Relaxed structures from a DFT study of the reaction Si2H6(g) + H* → SiH3* + SiH4(g) (exchange with a surface group; the molecule's Si atom gives one of its own H atoms to the leaving group, and takes the surface's) at a surface Si atom that is rebonded to a step on H-covered Si(001)-2×1 with rebonded SB steps

They can include metastable forms and reference structures, such as a clean host or a free molecule. Learned potentials proposed many of the starting structures, and made any amorphous part.

A slab (H94Si205), relaxed in r2SCAN+rVV10 with the first 128 atoms held:
299
Lattice="15.3748 0 0 0 30.7495 0 0 0 25" pbc="T T F"
H 1.922 0.789 6
H 5.766 0.789 6
H 9.609 0.789 6
H 13.453 0.789 6
H 1.922 3.055 6
H 5.766 3.055 6
H 9.609 3.055 6
H 13.453 3.055 6
H 1.922 4.633 6
H 5.766 4.633 6
H 9.609 4.633 6
H 13.453 4.633 6
H 1.922 6.899 6
H 5.766 6.899 6
H 9.609 6.899 6
H 13.453 6.899 6
H 1.922 8.476 6
H 5.766 8.476 6
H 9.609 8.476 6
H 13.453 8.476 6
H 1.922 10.742 6
H 5.766 10.742 6
H 9.609 10.742 6
H 13.453 10.742 6
H 1.922 12.32 6
H 5.766 12.32 6
H 9.609 12.32 6
H 13.453 12.32 6
H 1.922 14.586 6
H 5.766 14.586 6
H 9.609 14.586 6
H 13.453 14.586 6
H 1.922 16.164 6
H 5.766 16.164 6
H 9.609 16.164 6
H 13.453 16.164 6
H 1.922 18.43 6
H 5.766 18.43 6
H 9.609 18.43 6
H 13.453 18.43 6
H 1.922 20.007 6
H 5.766 20.007 6
H 9.609 20.007 6
H 13.453 20.007 6
H 1.922 22.273 6
H 5.766 22.273 6
H 9.609 22.273 6
H 13.453 22.273 6
H 1.922 23.851 6
H 5.766 23.851 6
H 9.609 23.851 6
H 13.453 23.851 6
H 1.922 26.117 6
H 5.766 26.117 6
H 9.609 26.117 6
H 13.453 26.117 6
H 1.922 27.695 6
H 5.766 27.695 6
H 9.609 27.695 6
H 13.453 27.695 6
H 1.922 29.961 6
H 5.766 29.961 6
H 9.609 29.961 6
H 13.453 29.961 6
Si 1.922 1.922 6.968
Si 5.766 1.922 6.968
Si 9.609 1.922 6.968
Si 13.453 1.922 6.968
Si 1.922 5.766 6.968
Si 5.766 5.766 6.968
Si 9.609 5.766 6.968
Si 13.453 5.766 6.968
Si 1.922 9.609 6.968
Si 5.766 9.609 6.968
Si 9.609 9.609 6.968
Si 13.453 9.609 6.968
Si 1.922 13.453 6.968
Si 5.766 13.453 6.968
Si 9.609 13.453 6.968
Si 13.453 13.453 6.968
Si 1.922 17.297 6.968
Si 5.766 17.297 6.968
Si 9.609 17.297 6.968
Si 13.453 17.297 6.968
Si 1.922 21.14 6.968
Si 5.766 21.14 6.968
Si 9.609 21.14 6.968
Si 13.453 21.14 6.968
Si 1.922 24.984 6.968
Si 5.766 24.984 6.968
Si 9.609 24.984 6.968
Si 13.453 24.984 6.968
Si 1.922 28.828 6.968
Si 5.766 28.828 6.968
Si 9.609 28.828 6.968
Si 13.453 28.828 6.968
Si 0 1.922 8.327
Si 3.844 1.922 8.327
Si 7.687 1.922 8.327
Si 11.531 1.922 8.327
Si 0 5.766 8.327
Si 3.844 5.766 8.327
Si 7.687 5.766 8.327
Si 11.531 5.766 8.327
Si 0 9.609 8.327
Si 3.844 9.609 8.327
Si 7.687 9.609 8.327
Si 11.531 9.609 8.327
Si 0 13.453 8.327
Si 3.844 13.453 8.327
Si 7.687 13.453 8.327
Si 11.531 13.453 8.327
Si 0 17.297 8.327
Si 3.844 17.297 8.327
Si 7.687 17.297 8.327
Si 11.531 17.297 8.327
Si 0 21.14 8.327
Si 3.844 21.14 8.327
Si 7.687 21.14 8.327
Si 11.531 21.14 8.327
Si 0 24.984 8.327
Si 3.844 24.984 8.327
Si 7.687 24.984 8.327
Si 11.531 24.984 8.327
Si 0 28.828 8.327
Si 3.844 28.828 8.327
Si 7.687 28.828 8.327
Si 11.531 28.828 8.327
Si 0 3.844 9.63
Si 3.844 3.844 9.63
Si 7.688 3.844 9.63
Si 11.531 3.844 9.63
Si 3.863 11.527 9.615
Si 7.668 11.526 9.616
Si 11.552 11.527 9.614
Si 15.355 11.526 9.615
Si 3.863 26.911 9.616
Si 7.668 26.911 9.615
Si 11.551 26.911 9.616
Si 15.355 26.911 9.616
Si 3.868 15.38 9.668
Si 7.663 15.38 9.669
Si 11.556 15.38 9.669
Si 15.35 15.38 9.669
Si 3.876 19.218 9.711
Si 7.654 19.218 9.711
Si 11.564 19.218 9.711
Si 15.342 19.218 9.711
Si 3.868 23.057 9.669
Si 7.662 23.056 9.669
Si 11.556 23.057 9.669
Si 15.35 23.057 9.669
Si 3.846 7.718 9.795
Si 7.686 7.718 9.794
Si 11.533 7.718 9.795
Si 15.373 7.718 9.794
Si 3.846 30.719 9.795
Si 7.686 30.719 9.794
Si 11.533 30.719 9.794
Si 15.373 30.719 9.795
Si 1.922 3.844 10.944
Si 5.766 3.844 10.945
Si 9.609 3.844 10.945
Si 13.453 3.844 10.944
Si 1.922 11.497 10.869
Si 9.611 11.498 10.867
Si 1.922 26.939 10.869
Si 9.609 26.94 10.869
Si 5.764 11.58 10.956
Si 13.453 11.58 10.957
Si 1.922 15.38 10.953
Si 9.61 15.381 10.953
Si 1.922 19.218 11.006
Si 9.609 19.218 11.006
Si 1.922 23.056 10.953
Si 9.609 23.056 10.953
Si 5.766 26.857 10.958
Si 13.453 26.857 10.958
Si 5.765 15.428 11.072
Si 13.453 15.427 11.073
Si 5.765 23.009 11.073
Si 13.453 23.008 11.073
Si 1.922 7.758 11.234
Si 5.766 7.777 11.245
Si 9.608 7.757 11.235
Si 13.453 7.777 11.245
Si 5.765 19.218 11.174
Si 13.453 19.218 11.174
Si 1.922 30.679 11.234
Si 5.766 30.659 11.245
Si 9.61 30.679 11.234
Si 13.453 30.659 11.245
Si 1.922 13.393 12.162
Si 9.612 13.393 12.16
Si 1.922 25.043 12.161
Si 9.61 25.043 12.161
Si 5.763 13.47 12.336
Si 13.453 13.47 12.339
Si 1.922 17.269 12.304
Si 9.609 17.269 12.304
Si 1.922 21.167 12.304
Si 9.609 21.168 12.304
Si 5.766 24.966 12.338
Si 13.453 24.966 12.338
Si 1.922 2.01 12.429
Si 5.765 2.003 12.426
Si 9.61 2.009 12.428
Si 13.453 2.003 12.427
Si 1.922 5.678 12.428
Si 5.766 5.684 12.428
Si 9.608 5.678 12.43
Si 13.453 5.684 12.426
Si 1.923 9.849 12.524
Si 9.608 9.851 12.522
Si 1.922 28.588 12.525
Si 9.609 28.588 12.525
Si 5.768 9.88 12.556
Si 13.453 9.879 12.558
Si 5.765 17.272 12.555
Si 13.453 17.272 12.556
Si 5.765 21.164 12.556
Si 13.453 21.164 12.556
Si 5.765 28.557 12.559
Si 13.453 28.557 12.559
Si -0.001 2.638 13.642
Si 3.845 2.639 13.642
Si 7.686 2.637 13.641
Si 11.533 2.639 13.641
Si 3.845 5.05 13.642
Si 7.686 5.047 13.644
Si 11.532 5.05 13.642
Si 15.373 5.049 13.641
Si 0.062 13.133 13.567
Si 3.781 13.131 13.569
Si 7.749 13.136 13.56
Si 11.469 13.132 13.569
Si 0.063 25.303 13.567
Si 3.781 25.303 13.567
Si 7.75 25.303 13.566
Si 11.469 25.303 13.567
Si 0.024 10.634 13.736
Si 3.822 10.632 13.737
Si 7.711 10.633 13.746
Si 11.508 10.632 13.735
Si 0.024 27.802 13.736
Si 3.82 27.802 13.736
Si 7.711 27.802 13.737
Si 11.507 27.801 13.736
Si 0.116 17.18 13.804
Si 3.728 17.18 13.803
Si 7.803 17.18 13.803
Si 11.416 17.18 13.804
Si 0.116 21.256 13.804
Si 3.728 21.256 13.804
Si 7.803 21.256 13.804
Si 11.416 21.256 13.804
Si 0.712 15.067 14.9
Si 3.133 15.067 14.9
Si 8.398 15.066 14.899
Si 10.819 15.066 14.901
Si 0.712 23.369 14.9
Si 3.133 23.369 14.901
Si 8.399 23.369 14.9
Si 10.819 23.369 14.9
H 0 2.113 15.04
H 3.845 2.113 15.039
H 7.686 2.11 15.038
H 11.531 2.113 15.039
H 0 5.575 15.039
H 3.844 5.576 15.04
H 7.686 5.568 15.043
H 11.533 5.575 15.04
Si 0.714 19.218 14.981
Si 3.129 19.218 14.98
Si 8.402 19.218 14.98
Si 10.817 19.218 14.98
H 0.04 10.142 15.145
H 3.8 10.138 15.146
H 11.496 10.138 15.144
H 0.039 28.293 15.146
H 3.804 28.294 15.145
H 7.727 28.293 15.146
H 11.492 28.292 15.146
Si 7.729 9.849 15.946
H 7.816 8.364 15.957
H 0.228 15.067 16.313
H 3.617 15.067 16.314
H 7.913 15.065 16.312
H 11.301 15.067 16.314
H 0.228 23.369 16.314
H 3.616 23.369 16.314
H 7.915 23.369 16.313
H 11.304 23.369 16.314
H 0.221 19.218 16.391
H 3.622 19.217 16.39
H 7.909 19.219 16.39
H 11.309 19.219 16.39
H 6.485 10.258 16.648
H 8.893 10.401 16.687
